Relaxed structures from a DFT study of one S atom on free-standing graphene with a six-atom hole (one ring) whose 6 rim atoms are replaced by N

They can include metastable forms, forms that only their symmetry keeps from distorting, and reference structures, such as a clean host or a free molecule. Many lattices were held, and may come from another functional. Learned potentials proposed many of the starting structures, and made any amorphous part.

A sheet (60 C, 6 N and 1 S atoms, net moment 1.9 μB), relaxed in r2SCAN+rVV10:
67
Lattice="14.7365 0 0 -7.3683 12.7622 0 0 0 14" pbc="T T F"
S 13.777 0.535 0.043
C 3.591 0.735 0.025
C 6.11 0.7 0.019
C 8.59 0.694 0.017
C 11.078 0.688 0.024
N 2.431 1.415 0.028
C 4.866 1.404 0.021
C 7.35 1.404 0.018
C 9.838 1.395 0.02
N 12.285 1.395 0.031
C 2.434 2.759 0.026
C 4.881 2.821 0.02
C 7.352 2.824 0.018
C 9.823 2.816 0.02
C 12.293 2.795 0.026
N -0.022 2.866 0.029
C -1.195 3.524 0.026
C 1.16 3.506 0.026
C 3.648 3.522 0.022
C 6.121 3.533 0.018
C 8.589 3.529 0.018
C 11.061 3.515 0.022
C 1.205 4.938 0.022
C 3.66 4.948 0.02
C 11.044 4.946 0.019
C -1.246 4.954 0.021
C 6.122 4.953 0.018
C 8.581 4.952 0.018
C -2.476 5.665 0.019
C -0.02 5.659 0.02
C 2.434 5.657 0.02
C 4.89 5.665 0.019
C 7.351 5.664 0.018
C 9.809 5.664 0.018
C -2.485 7.089 0.018
C -0.023 7.083 0.018
C 2.438 7.08 0.018
C 4.895 7.088 0.019
C 7.348 7.094 0.019
C 9.799 7.09 0.019
C -3.716 7.804 0.019
C -1.254 7.796 0.018
C 1.206 7.791 0.018
C 3.668 7.794 0.018
C 6.124 7.811 0.019
C 8.567 7.815 0.02
C -3.73 9.23 0.02
C -1.259 9.214 0.018
C 1.204 9.209 0.017
C 3.676 9.219 0.018
C 6.178 9.244 0.021
C 8.51 9.254 0.023
C -2.496 9.929 0.019
C -0.028 9.919 0.017
C 2.44 9.919 0.017
N 7.341 9.919 0.024
C -4.945 9.996 0.023
C 4.894 9.974 0.02
N -4.94 11.34 0.026
C -2.508 11.346 0.02
C -0.031 11.339 0.017
C 2.437 11.333 0.017
N 4.858 11.317 0.021
C -3.779 12.016 0.024
C -1.266 12.047 0.019
C 1.207 12.043 0.017
C 3.702 12.004 0.021

A sheet (60 C, 6 N and 1 S atoms, net moment 2 μB), relaxed in r2SCAN+rVV10:
67
Lattice="14.7365 0 0 -7.3683 12.7622 0 0 0 14" pbc="T T F"
C 3.619 0.743 6.877
C 6.13 0.708 6.888
C 8.601 0.708 6.889
C 11.112 0.743 6.876
N 2.462 1.424 6.87
C 4.886 1.413 6.885
C 7.366 1.413 6.891
C 9.845 1.413 6.887
N 12.269 1.424 6.869
N -0.002 2.847 6.872
C 2.451 2.766 6.878
C 4.896 2.829 6.887
C 7.366 2.838 6.893
C 9.835 2.83 6.891
C 12.281 2.767 6.88
C -1.171 3.509 6.88
C 1.166 3.508 6.879
C 3.665 3.529 6.886
C 6.136 3.545 6.891
C 8.596 3.545 6.894
C 11.067 3.529 6.89
C -1.224 4.941 6.889
C 1.22 4.941 6.887
C 3.676 4.958 6.888
C 6.138 4.964 6.892
C 8.593 4.964 6.894
C 11.056 4.959 6.893
C -2.457 5.665 6.892
C -0.002 5.658 6.89
C 2.452 5.665 6.888
C 4.904 5.676 6.89
C 7.366 5.676 6.893
C 9.827 5.676 6.894
C -2.463 7.088 6.893
C -0.002 7.089 6.893
C 2.459 7.088 6.89
C 4.911 7.098 6.889
C 7.366 7.106 6.89
C 9.82 7.099 6.892
C -3.692 7.805 6.891
C -1.229 7.8 6.893
C 1.225 7.8 6.892
C 3.687 7.805 6.889
C 6.144 7.823 6.887
C 8.588 7.824 6.889
C -3.703 9.235 6.887
C -1.232 9.219 6.892
C 1.228 9.219 6.892
C 3.699 9.235 6.886
C 6.196 9.255 6.877
C 8.535 9.256 6.879
C -2.471 9.935 6.889
C -0.002 9.926 6.892
C 2.467 9.935 6.888
N 7.366 9.917 6.869
C -4.917 9.997 6.878
C 4.913 9.996 6.877
N -4.906 11.34 6.87
N 4.901 11.34 6.867
C -2.481 11.351 6.886
C -0.002 11.351 6.891
C 2.477 11.352 6.886
C -3.749 12.021 6.877
C 3.744 12.022 6.876
C -1.238 12.056 6.889
C 1.233 12.057 6.889
S 7.342 12.735 7.133

A sheet (60 C, 6 N and 1 S atoms, net moment 0.8 μB), relaxed in r2SCAN+rVV10:
67
Lattice="14.7365 0 0 -7.3683 12.7622 0 0 0 14" pbc="T T F"
C 3.616 0.743 0.002
C 6.116 0.711 0.001
C 8.572 0.707 0.001
C 11.008 0.695 0.001
N 12.249 1.306 0.001
N 2.46 1.421 0.002
C 4.883 1.417 0.001
C 7.343 1.421 0.001
C 9.797 1.414 0.001
C 12.337 2.731 0.002
N 0.023 2.808 0.002
C 2.465 2.765 0.002
C 4.904 2.836 0.001
C 7.363 2.84 0.001
C 9.829 2.827 0.001
C -1.157 3.471 0.002
C 1.182 3.49 0.002
C 3.673 3.537 0.002
C 8.605 3.544 0.001
C 11.099 3.482 0.001
C 6.138 3.552 0.001
C -1.215 4.919 0.002
C 1.234 4.935 0.002
C 11.08 4.923 0.002
C 3.689 4.966 0.002
C 6.144 4.977 0.001
C 8.604 4.969 0.001
C -2.44 5.642 0.002
C 0.007 5.643 0.002
C 2.462 5.671 0.002
C 4.916 5.688 0.002
C 7.375 5.688 0.002
C 9.841 5.659 0.002
C -2.452 7.075 0.002
C 0.007 7.076 0.002
C 2.473 7.104 0.002
C 4.928 7.122 0.002
C 7.375 7.119 0.002
C 9.83 7.093 0.002
C -3.681 7.798 0.002
C -1.226 7.786 0.002
C 1.233 7.793 0.001
C 3.709 7.838 0.002
C 6.151 7.844 0.002
C 8.6 7.83 0.002
C -3.697 9.227 0.002
C -1.231 9.211 0.001
C 1.235 9.218 0.001
C 3.729 9.278 0.001
C 6.21 9.291 0.002
C 8.549 9.276 0.002
C -2.467 9.928 0.001
C -0.007 9.922 0.001
C 2.458 9.934 0.001
C -4.908 10.001 0.002
C 4.965 10.028 0.001
N 7.385 9.958 0.002
N -4.909 11.346 0.002
C -2.486 11.348 0.001
C -0.025 11.342 0.001
C 2.428 11.346 0.001
N 4.879 11.451 0.001
C -3.754 12.022 0.002
C -1.254 12.053 0.001
C 1.202 12.055 0.001
C 3.638 12.065 0.001
S 6.153 12.753 0.001
